Relaxed structures from a DFT study of interstitial Cu in HfZrO4 (P-1)

They can include metastable forms and reference structures, such as a clean host or a free molecule. Learned potentials proposed many of the starting structures, and made any amorphous part.

A periodic cell (CuHf12O48Zr12, charge +1), relaxed in r2SCAN:
73
Lattice="-6.0065 5.1987 -5.2178 -6.0416 -5.2094 -5.2139 -3.3502 0.0228 10.493" pbc="T T T"
O -8.543 -0.878 -7.031
Zr -10.303 0.166 -6.759
Hf -7.365 -2.377 -6.333
O -8.979 1.652 -6.009
O -10.94 -1.274 -5.313
O -6.311 -3.959 -5.167
O -11.361 1.289 -5.103
O -6.229 1.27 -5.097
O -8.097 -1.745 -4.403
O -8.078 3.42 -4.411
Hf -9.834 -2.795 -4.102
Hf -9.81 2.374 -4.079
Zr -12.055 -0.219 -3.683
Zr -6.925 -0.228 -3.695
O -8.641 0.862 -3.415
O -5.296 -1.4 -2.728
O -10.46 -1.348 -2.7
O -5.324 3.837 -2.715
O -5.911 -3.885 -2.524
O -10.944 1.355 -2.467
O -5.828 1.359 -2.479
Cu -3.739 -2.245 -1.927
O -12.768 -0.864 -1.765
O -7.615 -0.869 -1.783
O -7.641 4.329 -1.788
O -2.422 -0.79 -1.719
Zr -14.507 0.223 -1.511
Zr -9.367 0.214 -1.485
Zr -4.246 0.349 -1.473
Hf -6.507 -2.412 -1.059
Hf -6.483 2.828 -1.064
O -8.215 -3.458 -0.794
O -8.188 1.742 -0.784
O -3.064 1.812 -0.811
O -10.026 -1.273 -0.084
O -4.881 -1.251 -0.11
O -10.505 1.283 0.15
O -5.371 1.305 0.138
O -7.211 -1.749 0.83
O -7.211 3.47 0.83
O -12.329 -1.751 0.857
Hf -8.955 -2.804 1.113
Hf -8.923 2.388 1.115
Zr -6.027 -0.215 1.537
Zr -0.92 -0.222 1.511
Zr -11.164 -0.211 1.552
O -7.781 -4.328 1.8
O -12.933 0.851 1.798
O -7.754 0.871 1.815
O -2.655 0.86 1.776
O -4.437 -1.362 2.516
O -9.573 -1.339 2.532
O -9.549 3.856 2.538
O -10.089 -3.825 2.737
O -4.937 1.367 2.747
O -10.044 1.37 2.773
O -6.729 -0.86 3.464
Zr -8.454 0.223 3.737
Zr -3.361 0.224 3.718
Hf -5.569 -2.383 4.169
Hf -10.558 2.817 4.232
Hf -5.566 2.827 4.16
O -7.311 -3.445 4.407
O -7.289 1.762 4.449
O -9.147 -1.267 5.144
O -4.018 -1.268 5.142
O -9.075 3.944 5.169
O -4.483 1.283 5.355
O -6.347 -1.744 6.088
Hf -8.104 -2.851 6.24
Hf -8.006 2.409 6.363
Zr -5.129 -0.194 6.759
O -6.869 0.882 7.078

A periodic cell (CuHf12O48Zr12, charge +3), relaxed in HSE06:
73
Lattice="-6.0065 5.1987 -5.2178 -6.0416 -5.2094 -5.2139 -3.3502 0.0228 10.493" pbc="T T T"
O -8.595 -0.85 -7.042
Zr -10.353 0.123 -6.709
Hf -7.46 -2.39 -6.353
O -9.027 1.802 -6.191
O -10.945 -1.293 -5.294
O -6.392 -3.98 -5.172
O -11.325 1.264 -5.115
O -6.199 1.268 -5.055
O -8.115 -1.765 -4.417
O -8.059 3.443 -4.422
Hf -4.995 -2.813 -4.277
Hf -9.85 -2.83 -4.092
Hf -9.839 2.442 -4.107
Zr -12.05 -0.217 -3.667
Zr -6.98 -0.214 -3.683
O -8.674 0.882 -3.466
O -5.373 -1.374 -2.734
O -10.478 -1.342 -2.694
O -5.319 3.863 -2.673
Cu -3.027 -2.603 -2.602
O -5.868 -3.879 -2.528
O -5.808 1.341 -2.464
O -10.954 1.367 -2.46
O -2.546 -1.046 -1.83
O -7.659 -0.854 -1.793
O -12.767 -0.844 -1.76
O -7.656 4.317 -1.774
Zr -14.47 0.24 -1.501
Zr -9.379 0.22 -1.497
Zr -4.317 0.235 -1.488
Hf -6.497 -2.386 -1.071
Hf -6.495 2.798 -1.04
O -8.197 -3.469 -0.777
O -8.218 1.739 -0.765
O -3.088 1.691 -0.812
O -4.89 -1.272 -0.107
O -10.019 -1.245 -0.078
O -5.391 1.259 0.149
O -10.519 1.286 0.177
O -7.193 -1.724 0.834
O -7.213 3.484 0.846
O -12.323 -1.676 0.882
Hf -8.915 -2.783 1.11
Hf -8.913 2.4 1.141
Zr -11.094 -0.22 1.559
Zr -6.03 -0.207 1.567
Zr -0.94 -0.225 1.571
O -7.753 -4.302 1.844
O -2.644 0.857 1.829
O -7.75 0.869 1.863
O -12.864 1.062 1.901
O -4.456 -1.353 2.531
O -9.603 -1.326 2.534
O -9.542 3.894 2.597
O -10.092 -3.848 2.743
O -10.036 1.388 2.804
O -4.933 1.356 2.764
O -6.737 -0.868 3.536
Zr -3.36 0.231 3.736
Zr -8.43 0.229 3.754
Hf -5.571 -2.428 4.177
Hf -5.559 2.844 4.162
Hf -10.416 2.826 4.346
O -7.349 -3.43 4.493
O -7.294 1.778 4.489
O -9.211 -1.253 5.125
O -4.086 -1.25 5.185
O -9.018 3.994 5.241
O -4.465 1.307 5.365
O -6.383 -1.786 6.262
Hf -7.95 2.404 6.424
Zr -5.058 -0.109 6.779
O -6.815 0.865 7.113

A periodic cell (CuHf12O48Zr12, charge +2, net moment 1 μB), relaxed in HSE06:
73
Lattice="-6.0065 5.1987 -5.2178 -6.0416 -5.2094 -5.2139 -3.3502 0.0228 10.493" pbc="T T T"
O -8.588 -0.857 -7.037
Zr -10.33 0.16 -6.713
Hf -7.441 -2.386 -6.353
O -9.029 1.765 -6.088
Hf -7.116 2.808 -6.145
O -10.939 -1.282 -5.298
O -6.376 -3.975 -5.166
O -11.354 1.264 -5.103
O -6.207 1.266 -5.052
O -8.112 -1.756 -4.413
O -8.053 3.445 -4.381
Hf -9.849 -2.822 -4.09
Hf -9.827 2.413 -4.111
Zr -12.052 -0.217 -3.664
Zr -6.961 -0.22 -3.673
O -8.66 0.874 -3.427
O -5.357 -1.372 -2.738
O -10.478 -1.34 -2.693
O -5.317 3.859 -2.674
Cu -3.028 -2.603 -2.602
O -5.866 -3.867 -2.519
O -5.803 1.337 -2.459
O -10.957 1.363 -2.458
O -2.511 -0.961 -1.788
O -7.656 -0.857 -1.782
O -12.774 -0.848 -1.756
O -7.645 4.33 -1.759
Zr -14.489 0.231 -1.508
Zr -9.382 0.226 -1.49
Zr -4.277 0.228 -1.488
Hf -6.49 -2.387 -1.072
Hf -6.48 2.801 -1.045
O -8.205 -3.46 -0.779
O -8.209 1.741 -0.762
O -3.087 1.721 -0.806
O -4.891 -1.274 -0.104
O -10.03 -1.248 -0.079
O -5.38 1.262 0.149
O -10.519 1.288 0.174
O -7.201 -1.726 0.832
O -7.205 3.474 0.849
O -12.323 -1.706 0.876
Hf -8.931 -2.786 1.115
Hf -8.921 2.401 1.142
Zr -11.133 -0.213 1.558
Zr -6.027 -0.211 1.56
Zr -0.921 -0.217 1.577
O -7.765 -4.316 1.829
O -2.636 0.862 1.825
O -7.753 0.872 1.853
O -12.899 0.976 1.859
O -9.607 -1.322 2.529
O -4.453 -1.349 2.528
O -9.544 3.881 2.589
O -10.093 -3.845 2.744
O -10.052 1.386 2.808
O -4.932 1.355 2.763
O -6.75 -0.86 3.497
Zr -8.449 0.235 3.743
Zr -3.359 0.231 3.734
Hf -5.583 -2.399 4.181
Hf -5.561 2.836 4.161
O -7.357 -3.432 4.451
O -7.298 1.77 4.483
O -9.203 -1.252 5.122
O -4.056 -1.249 5.173
O -9.033 3.99 5.235
O -4.471 1.296 5.368
Hf -8.293 -2.794 6.215
O -6.381 -1.75 6.158
Hf -7.969 2.401 6.423
Zr -5.08 -0.145 6.783
O -6.822 0.872 7.108

A periodic cell (CuHf12O48Zr12, charge +1), relaxed in HSE06:
73
Lattice="-6.0065 5.1987 -5.2178 -6.0416 -5.2094 -5.2139 -3.3502 0.0228 10.493" pbc="T T T"
O -8.545 -0.873 -7.031
Zr -10.268 0.207 -6.703
Hf -7.394 -2.396 -6.304
Hf -7.29 2.863 -6.177
O -9.053 1.745 -6.022
O -10.917 -1.262 -5.298
O -6.321 -3.939 -5.106
O -11.377 1.272 -5.079
O -6.248 1.271 -5.076
O -8.107 -1.737 -4.393
O -8.085 3.472 -4.35
Hf -4.837 -2.805 -4.172
Hf -9.832 -2.815 -4.096
Hf -9.828 2.394 -4.107
Zr -12.038 -0.21 -3.656
Zr -6.944 -0.209 -3.673
O -8.653 0.876 -3.386
O -10.474 -1.343 -2.687
O -5.365 -1.348 -2.713
O -5.322 3.849 -2.677
O -5.838 -3.853 -2.476
O -5.812 1.339 -2.468
O -10.95 1.363 -2.452
O -7.661 -0.863 -1.769
O -2.48 -0.85 -1.756
O -7.634 4.336 -1.754
O -12.761 -0.854 -1.733
Zr -14.48 0.232 -1.456
Zr -9.372 0.226 -1.477
Zr -4.233 0.219 -1.493
Hf -6.475 -2.375 -1.056
Hf -6.443 2.816 -1.053
O -8.19 -3.47 -0.763
O -8.189 1.748 -0.762
O -3.071 1.748 -0.788
O -10.032 -1.283 -0.079
O -4.895 -1.264 -0.092
O -5.37 1.276 0.149
O -10.513 1.257 0.176
O -7.208 -1.716 0.839
O -7.181 3.483 0.849
O -12.331 -1.785 0.867
Hf -8.916 -2.815 1.128
Hf -8.889 2.422 1.123
Zr -11.154 -0.331 1.536
Zr -6.031 -0.201 1.55
Zr -0.891 -0.208 1.576
O -12.964 0.803 1.791
O -2.615 0.88 1.843
O -7.744 -4.313 1.862
O -7.766 0.884 1.86
Cu -11.656 2.259 1.986
O -9.585 -1.335 2.538
O -4.466 -1.334 2.528
O -9.507 3.908 2.581
O -10.065 -3.835 2.777
O -4.927 1.349 2.764
O -10.089 1.405 2.791
O -6.774 -0.854 3.46
Zr -3.343 0.23 3.743
Zr -8.473 0.239 3.754
Hf -5.591 -2.362 4.144
Hf -5.566 2.808 4.161
O -7.324 -3.423 4.475
O -7.304 1.744 4.471
O -4.039 -1.268 5.164
O -9.172 -1.249 5.155
O -9.088 3.982 5.227
O -4.457 1.278 5.378
O -6.412 -1.627 6.065
Hf -8.032 2.39 6.397
Zr -5.1 -0.149 6.821
O -6.84 0.895 7.109

A periodic cell (CuHf12O48Zr12, net moment 1 μB), relaxed in HSE06:
73
Lattice="-6.0065 5.1987 -5.2178 -6.0416 -5.2094 -5.2139 -3.3502 0.0228 10.493" pbc="T T T"
O -8.556 -0.9 -7.043
Zr -10.267 0.195 -6.734
Hf -7.392 -2.404 -6.32
Hf -7.364 2.799 -6.334
O -9.115 1.739 -6.047
O -10.923 -1.28 -5.33
O -6.408 1.322 -5.162
O -6.272 -3.975 -5.093
O -11.398 1.266 -5.091
O -8.125 -1.721 -4.419
O -8.129 3.492 -4.439
Hf -9.829 -2.814 -4.092
Hf -9.826 2.385 -4.128
Zr -12.054 -0.218 -3.688
Zr -6.909 -0.207 -3.718
O -8.633 0.893 -3.408
O -5.304 -1.368 -2.744
O -10.471 -1.337 -2.709
O -5.347 3.835 -2.736
O -5.838 -3.876 -2.486
O -5.78 1.322 -2.492
O -10.946 1.356 -2.479
O -7.636 -0.874 -1.811
O -2.511 -0.856 -1.825
O -12.753 -0.836 -1.78
O -7.646 4.311 -1.792
Zr -14.468 0.218 -1.455
Zr -9.363 0.222 -1.517
Zr -4.223 0.238 -1.478
Hf -6.465 -2.381 -1.083
Hf -6.446 2.81 -1.085
O -8.185 -3.464 -0.78
O -8.169 1.722 -0.786
O -3.035 1.702 -0.739
O -10.018 -1.261 -0.096
O -4.903 -1.256 -0.106
O -10.492 1.272 0.12
O -5.359 1.277 0.141
O -12.365 -1.695 0.806
O -7.206 -1.719 0.814
O -7.194 3.479 0.812
Hf -8.921 -2.792 1.116
Hf -8.916 2.38 1.101
Zr -0.915 -0.251 1.518
Zr -11.16 -0.224 1.535
Zr -6.026 -0.211 1.557
O -7.759 -4.32 1.831
O -12.895 0.841 1.846
O -7.737 0.886 1.82
O -2.606 0.889 1.84
O -9.606 -1.341 2.51
O -4.451 -1.339 2.519
O -9.515 3.866 2.542
O -10.096 1.379 2.711
O -10.022 -3.857 2.792
O -4.92 1.35 2.762
O -6.769 -0.879 3.45
Zr -8.525 0.242 3.708
Zr -3.337 0.235 3.724
Hf -5.562 -2.382 4.153
Hf -5.565 2.838 4.155
O -7.33 1.843 4.377
O -7.295 -3.464 4.477
O -9.207 -1.329 5.125
O -3.998 -1.253 5.142
O -9.138 3.947 5.146
O -4.451 1.288 5.377
Cu -7.502 -0.259 6.031
O -6.27 -1.767 6.114
Hf -8.059 2.394 6.293
Hf -8.076 -2.898 6.373
Zr -4.997 -0.178 6.841
O -6.676 1.072 7.186

A periodic cell (CuHf12O48Zr12, charge -1), relaxed in HSE06:
73
Lattice="-6.0065 5.1987 -5.2178 -6.0416 -5.2094 -5.2139 -3.3502 0.0228 10.493" pbc="T T T"
O -8.588 -0.906 -7.069
Zr -10.283 0.202 -6.752
Hf -7.447 -2.423 -6.356
Hf -7.364 2.798 -6.352
O -9.138 1.749 -6.062
O -10.926 -1.277 -5.334
O -6.49 1.342 -5.189
O -6.266 -4.004 -5.094
O -11.403 1.266 -5.092
O -8.149 -1.711 -4.429
O -8.143 3.507 -4.448
Hf -9.817 -2.816 -4.077
Hf -9.816 2.379 -4.132
Zr -6.836 -0.207 -3.762
Zr -12.054 -0.215 -3.691
O -8.611 0.908 -3.41
O -5.294 -1.398 -2.714
O -10.474 -1.335 -2.71
O -5.357 3.821 -2.739
O -5.849 -3.879 -2.491
O -5.781 1.317 -2.473
O -10.937 1.359 -2.483
O -7.622 -0.877 -1.823
O -2.516 -0.855 -1.826
O -12.737 -0.81 -1.777
O -7.647 4.303 -1.784
Zr -9.335 0.221 -1.538
Zr -4.229 0.236 -1.476
Zr -14.464 0.213 -1.442
Hf -6.463 -2.379 -1.085
Hf -6.439 2.807 -1.082
O -8.184 -3.463 -0.778
O -8.162 1.718 -0.773
O -3.044 1.663 -0.687
O -10.008 -1.253 -0.11
O -4.909 -1.251 -0.095
O -10.488 1.278 0.115
O -5.37 1.281 0.153
O -12.363 -1.693 0.789
O -7.208 -1.718 0.816
O -7.19 3.472 0.827
Hf -8.921 -2.786 1.117
Hf -8.91 2.362 1.122
Zr -0.902 -0.264 1.512
Zr -11.165 -0.22 1.521
Zr -6.035 -0.207 1.568
O -7.755 -4.32 1.825
O -12.906 0.857 1.829
O -7.742 0.871 1.836
O -2.596 0.888 1.86
O -9.627 -1.342 2.491
O -4.446 -1.341 2.525
O -9.508 3.866 2.544
O -10.103 1.37 2.707
O -9.99 -3.862 2.799
O -4.918 1.348 2.771
O -6.764 -0.888 3.454
Zr -3.332 0.235 3.731
Zr -8.528 0.212 3.787
Hf -5.548 -2.377 4.158
Hf -5.569 2.847 4.154
O -7.346 1.885 4.327
O -7.286 -3.455 4.471
O -9.293 -1.419 5.07
O -3.988 -1.252 5.146
O -9.143 3.934 5.14
O -4.449 1.296 5.379
O -6.273 -1.74 6.115
Cu -7.46 -0.196 6.082
Hf -8.089 -2.868 6.347
Hf -8.054 2.329 6.262
Zr -4.994 -0.163 6.855
O -6.588 1.148 7.27

A periodic cell (CuHf12O48Zr12, charge +3), relaxed in DD-RSH-CAM:
73
Lattice="-6.0065 5.1987 -5.2178 -6.0416 -5.2094 -5.2139 -3.3502 0.0228 10.493" pbc="T T T"
O -8.611 -0.869 -7.064
Zr -10.353 0.12 -6.71
Hf -7.46 -2.389 -6.353
O -9.035 1.81 -6.203
O -10.96 -1.294 -5.3
O -6.383 -3.977 -5.167
O -11.309 1.265 -5.107
O -6.198 1.272 -5.05
O -8.129 -1.74 -4.441
O -8.071 3.461 -4.442
Hf -4.991 -2.816 -4.278
Hf -9.847 -2.828 -4.09
Hf -9.835 2.444 -4.105
Zr -12.055 -0.22 -3.666
Zr -6.981 -0.217 -3.685
O -8.656 0.901 -3.446
O -5.381 -1.377 -2.739
O -10.491 -1.338 -2.703
O -5.331 3.866 -2.677
Cu -3.027 -2.603 -2.602
O -5.86 -3.888 -2.522
O -5.792 1.335 -2.455
O -10.94 1.363 -2.45
O -2.552 -1.06 -1.85
O -12.785 -0.866 -1.783
O -7.675 -0.875 -1.819
O -7.676 4.293 -1.799
Zr -14.467 0.238 -1.503
Zr -9.377 0.22 -1.498
Zr -4.307 0.238 -1.486
Hf -6.5 -2.386 -1.074
Hf -6.498 2.798 -1.041
O -8.182 -3.49 -0.754
O -3.076 1.681 -0.792
O -8.204 1.713 -0.741
O -4.901 -1.273 -0.114
O -10.033 -1.246 -0.087
O -10.509 1.287 0.185
O -5.377 1.26 0.157
O -7.207 -1.698 0.81
O -7.229 3.504 0.823
O -12.334 -1.666 0.862
Hf -8.913 -2.783 1.111
Hf -8.91 2.4 1.144
Zr -11.103 -0.223 1.557
Zr -6.034 -0.205 1.568
Zr -0.943 -0.225 1.573
O -7.734 -4.278 1.869
O -7.735 0.89 1.889
O -2.626 0.88 1.852
O -12.858 1.075 1.921
O -9.618 -1.321 2.525
O -4.471 -1.348 2.52
O -9.551 3.902 2.591
O -10.079 -3.852 2.748
O -10.029 1.391 2.809
O -4.918 1.353 2.773
O -6.754 -0.888 3.516
Zr -3.355 0.234 3.736
Zr -8.429 0.232 3.754
Hf -5.574 -2.43 4.175
Hf -5.564 2.843 4.16
Hf -10.419 2.83 4.348
O -7.339 -3.448 4.513
O -7.281 1.754 4.512
O -9.211 -1.258 5.12
O -4.101 -1.251 5.177
O -9.027 3.992 5.237
O -4.45 1.308 5.37
O -6.376 -1.794 6.274
Hf -7.95 2.404 6.423
Zr -5.057 -0.106 6.781
O -6.799 0.884 7.135

A periodic cell (CuHf12O48Zr12, charge +2, net moment 1 μB), relaxed in DD-RSH-CAM:
73
Lattice="-6.0065 5.1987 -5.2178 -6.0416 -5.2094 -5.2139 -3.3502 0.0228 10.493" pbc="T T T"
O -8.606 -0.881 -7.062
Zr -10.328 0.152 -6.712
Hf -7.449 -2.386 -6.353
O -9.038 1.767 -6.087
Hf -7.121 2.815 -6.134
O -10.951 -1.285 -5.302
O -6.368 -3.97 -5.162
O -11.343 1.262 -5.098
O -6.204 1.275 -5.045
O -8.122 -1.729 -4.434
O -8.065 3.467 -4.398
Hf -9.84 -2.82 -4.091
Hf -9.825 2.413 -4.114
Zr -12.059 -0.218 -3.666
Zr -6.963 -0.222 -3.672
O -8.64 0.899 -3.404
O -5.359 -1.38 -2.746
O -10.493 -1.339 -2.7
O -5.334 3.857 -2.677
Cu -3.028 -2.603 -2.602
O -5.856 -3.875 -2.512
O -5.783 1.331 -2.448
O -10.94 1.357 -2.449
O -2.514 -0.972 -1.806
O -12.793 -0.874 -1.782
O -7.669 -0.88 -1.809
O -7.661 4.305 -1.783
Zr -14.485 0.231 -1.509
Zr -9.376 0.228 -1.49
Zr -4.261 0.23 -1.48
Hf -6.494 -2.386 -1.071
Hf -6.482 2.8 -1.04
O -8.19 -3.481 -0.758
O -3.075 1.707 -0.783
O -8.193 1.715 -0.739
O -4.903 -1.275 -0.115
O -10.045 -1.249 -0.092
O -10.507 1.29 0.185
O -5.365 1.264 0.162
O -7.218 -1.7 0.809
O -7.22 3.495 0.828
O -12.336 -1.692 0.853
Hf -8.928 -2.786 1.11
Hf -8.915 2.4 1.141
Zr -11.149 -0.216 1.55
Zr -6.034 -0.213 1.56
Zr -0.925 -0.216 1.58
O -7.749 -4.291 1.854
O -7.741 0.895 1.88
O -2.617 0.888 1.852
O -12.896 0.987 1.877
O -9.627 -1.317 2.518
O -4.47 -1.343 2.519
O -9.554 3.889 2.582
O -10.076 -3.843 2.747
O -10.05 1.394 2.816
O -4.917 1.354 2.77
O -6.77 -0.885 3.474
Zr -8.447 0.236 3.742
Zr -3.351 0.232 3.736
Hf -5.585 -2.399 4.184
Hf -5.57 2.835 4.161
O -7.345 -3.453 4.468
O -7.288 1.743 4.505
O -9.206 -1.26 5.115
O -4.067 -1.248 5.168
O -9.043 3.984 5.231
O -4.459 1.299 5.372
Hf -8.29 -2.801 6.204
O -6.372 -1.752 6.157
Hf -7.961 2.401 6.424
Zr -5.082 -0.137 6.782
O -6.804 0.896 7.133

A periodic cell (CuHf12O48Zr12, charge +1), relaxed in DD-RSH-CAM:
73
Lattice="-6.0065 5.1987 -5.2178 -6.0416 -5.2094 -5.2139 -3.3502 0.0228 10.493" pbc="T T T"
O -8.566 -0.904 -7.055
Zr -10.263 0.21 -6.707
Hf -7.398 -2.397 -6.303
Hf -7.29 2.853 -6.173
O -9.04 1.718 -5.996
O -10.929 -1.264 -5.31
O -6.307 -3.934 -5.099
O -11.366 1.273 -5.069
O -6.236 1.275 -5.059
O -8.124 -1.711 -4.419
O -8.097 3.499 -4.376
Hf -9.828 -2.814 -4.093
Hf -9.823 2.393 -4.106
Zr -12.044 -0.211 -3.656
Zr -6.952 -0.212 -3.668
O -8.635 0.904 -3.358
O -10.49 -1.338 -2.695
O -5.381 -1.346 -2.725
O -5.34 3.851 -2.686
O -5.828 -3.855 -2.47
O -5.792 1.335 -2.455
O -10.937 1.36 -2.442
O -12.786 -0.88 -1.761
O -7.681 -0.885 -1.791
O -2.505 -0.901 -1.799
O -7.649 4.313 -1.779
Zr -14.481 0.231 -1.464
Zr -9.369 0.23 -1.473
Zr -4.225 0.212 -1.491
Hf -6.481 -2.375 -1.061
Hf -6.448 2.815 -1.055
O -3.051 1.713 -0.761
O -8.177 -3.492 -0.738
O -8.174 1.724 -0.735
O -10.051 -1.28 -0.084
O -4.909 -1.269 -0.101
O -10.503 1.268 0.197
O -5.355 1.278 0.158
O -12.344 -1.759 0.842
O -7.223 -1.692 0.814
O -7.193 3.505 0.825
Hf -8.91 -2.812 1.128
Hf -8.882 2.421 1.129
Zr -11.161 -0.323 1.539
Zr -6.034 -0.202 1.548
Zr -0.897 -0.202 1.579
O -12.953 0.823 1.816
O -7.73 -4.291 1.883
O -7.741 0.91 1.883
O -2.598 0.907 1.868
Cu -11.645 2.281 2
O -9.603 -1.333 2.527
O -4.481 -1.332 2.519
O -9.537 3.909 2.567
O -10.057 -3.839 2.78
O -4.911 1.347 2.773
O -10.055 1.405 2.81
O -6.79 -0.878 3.431
Zr -3.335 0.23 3.741
Zr -8.467 0.24 3.753
Hf -5.596 -2.358 4.147
Hf -5.573 2.81 4.155
O -7.316 -3.445 4.49
O -7.287 1.717 4.5
O -9.181 -1.253 5.147
O -4.045 -1.266 5.152
O -9.103 3.976 5.217
O -4.445 1.284 5.385
O -6.412 -1.614 6.039
Hf -8.176 -2.78 6.32
Hf -8.025 2.391 6.403
Zr -5.106 -0.147 6.81
O -6.819 0.921 7.135

A periodic cell (CuHf12O48Zr12, net moment 1 μB), relaxed in DD-RSH-CAM:
73
Lattice="-6.0065 5.1987 -5.2178 -6.0416 -5.2094 -5.2139 -3.3502 0.0228 10.493" pbc="T T T"
O -8.572 -0.924 -7.068
Zr -10.258 0.196 -6.727
Hf -7.398 -2.404 -6.32
Hf -7.364 2.796 -6.328
O -9.098 1.716 -6.021
O -10.937 -1.28 -5.339
O -6.393 1.33 -5.151
O -6.259 -3.977 -5.084
O -11.385 1.27 -5.079
O -8.141 3.515 -4.458
O -8.146 -1.697 -4.444
Hf -9.825 -2.815 -4.094
Hf -9.82 2.387 -4.127
Zr -12.062 -0.216 -3.69
Zr -6.924 -0.209 -3.726
O -8.619 0.916 -3.383
O -5.321 -1.362 -2.761
O -10.487 -1.334 -2.718
O -5.364 3.839 -2.742
O -5.818 -3.876 -2.476
O -5.765 1.319 -2.486
O -10.928 1.354 -2.468
O -12.771 -0.862 -1.805
O -7.651 -0.897 -1.838
O -2.525 -0.879 -1.849
O -7.663 4.287 -1.819
Zr -14.462 0.218 -1.455
Zr -9.355 0.222 -1.514
Zr -4.213 0.239 -1.475
Hf -6.47 -2.38 -1.082
Hf -6.453 2.811 -1.083
O -8.17 -3.487 -0.758
O -8.154 1.699 -0.764
O -3.019 1.677 -0.717
O -10.031 -1.263 -0.106
O -4.915 -1.258 -0.117
O -10.477 1.274 0.128
O -5.346 1.28 0.148
O -12.374 -1.674 0.788
O -7.221 -1.693 0.792
O -7.209 3.503 0.789
Hf -8.914 -2.794 1.112
Hf -8.911 2.383 1.1
Zr -11.166 -0.221 1.532
Zr -0.922 -0.247 1.516
Zr -6.034 -0.209 1.555
O -7.721 0.913 1.844
O -7.74 -4.292 1.858
O -12.88 0.863 1.873
O -2.59 0.913 1.865
O -9.622 -1.341 2.498
O -4.468 -1.336 2.511
O -9.529 3.871 2.537
O -10.08 1.376 2.718
O -10.013 -3.863 2.797
O -4.903 1.349 2.77
O -6.783 -0.9 3.431
Zr -8.523 0.238 3.703
Zr -3.329 0.235 3.728
Hf -5.566 -2.381 4.157
Hf -5.571 2.838 4.154
O -7.316 1.819 4.407
O -7.279 -3.49 4.499
O -9.223 -1.333 5.114
O -4.009 -1.255 5.133
O -9.148 3.946 5.141
O -4.439 1.29 5.387
Cu -7.515 -0.254 6.02
O -6.277 -1.755 6.096
Hf -8.051 2.402 6.298
Hf -8.071 -2.902 6.372
Zr -5.001 -0.18 6.841
O -6.675 1.075 7.198

A periodic cell (CuHf12O48Zr12, charge -1), relaxed in DD-RSH-CAM:
73
Lattice="-6.0065 5.1987 -5.2178 -6.0416 -5.2094 -5.2139 -3.3502 0.0228 10.493" pbc="T T T"
O -8.597 -0.928 -7.089
Zr -10.272 0.198 -6.742
Hf -7.442 -2.417 -6.349
Hf -7.371 2.797 -6.348
O -9.127 1.729 -6.04
O -10.94 -1.277 -5.342
O -6.489 1.358 -5.187
O -6.25 -4.008 -5.081
O -11.392 1.27 -5.08
O -8.161 -1.691 -4.455
O -8.157 3.532 -4.469
Hf -9.809 -2.815 -4.081
Hf -9.812 2.382 -4.131
Zr -6.844 -0.202 -3.768
Zr -12.062 -0.212 -3.693
O -8.598 0.933 -3.387
O -5.311 -1.402 -2.727
O -10.487 -1.331 -2.72
O -5.376 3.822 -2.743
O -5.83 -3.888 -2.478
O -5.766 1.314 -2.464
O -10.919 1.357 -2.473
O -2.534 -0.875 -1.856
O -7.636 -0.899 -1.848
O -12.755 -0.835 -1.802
O -7.669 4.276 -1.811
Zr -9.325 0.223 -1.537
Zr -4.219 0.238 -1.471
Zr -14.457 0.214 -1.441
Hf -6.467 -2.377 -1.085
Hf -6.447 2.809 -1.079
O -8.169 -3.486 -0.756
O -8.147 1.694 -0.752
O -3.02 1.641 -0.671
O -10.018 -1.256 -0.118
O -4.922 -1.251 -0.106
O -10.476 1.278 0.123
O -5.353 1.287 0.161
O -12.368 -1.677 0.774
O -7.223 -1.691 0.795
O -7.206 3.499 0.804
Hf -8.913 -2.788 1.115
Hf -8.907 2.366 1.115
Zr -0.911 -0.265 1.513
Zr -11.17 -0.22 1.519
Zr -6.044 -0.203 1.566
O -7.736 -4.29 1.853
O -12.891 0.87 1.859
O -7.727 0.901 1.858
O -2.58 0.913 1.884
O -9.642 -1.344 2.481
O -4.468 -1.336 2.516
O -9.524 3.872 2.538
O -10.087 1.37 2.711
O -9.985 -3.868 2.806
O -4.899 1.349 2.779
O -6.782 -0.904 3.44
Zr -3.325 0.233 3.734
Zr -8.526 0.22 3.78
Hf -5.555 -2.378 4.162
Hf -5.573 2.85 4.152
O -7.335 1.871 4.347
O -7.271 -3.483 4.496
O -9.281 -1.414 5.069
O -4.003 -1.253 5.135
O -9.156 3.935 5.131
O -4.437 1.298 5.389
O -6.279 -1.736 6.099
Cu -7.48 -0.207 6.075
Hf -8.05 2.33 6.262
Hf -8.082 -2.885 6.355
Zr -4.999 -0.165 6.851
O -6.59 1.144 7.274
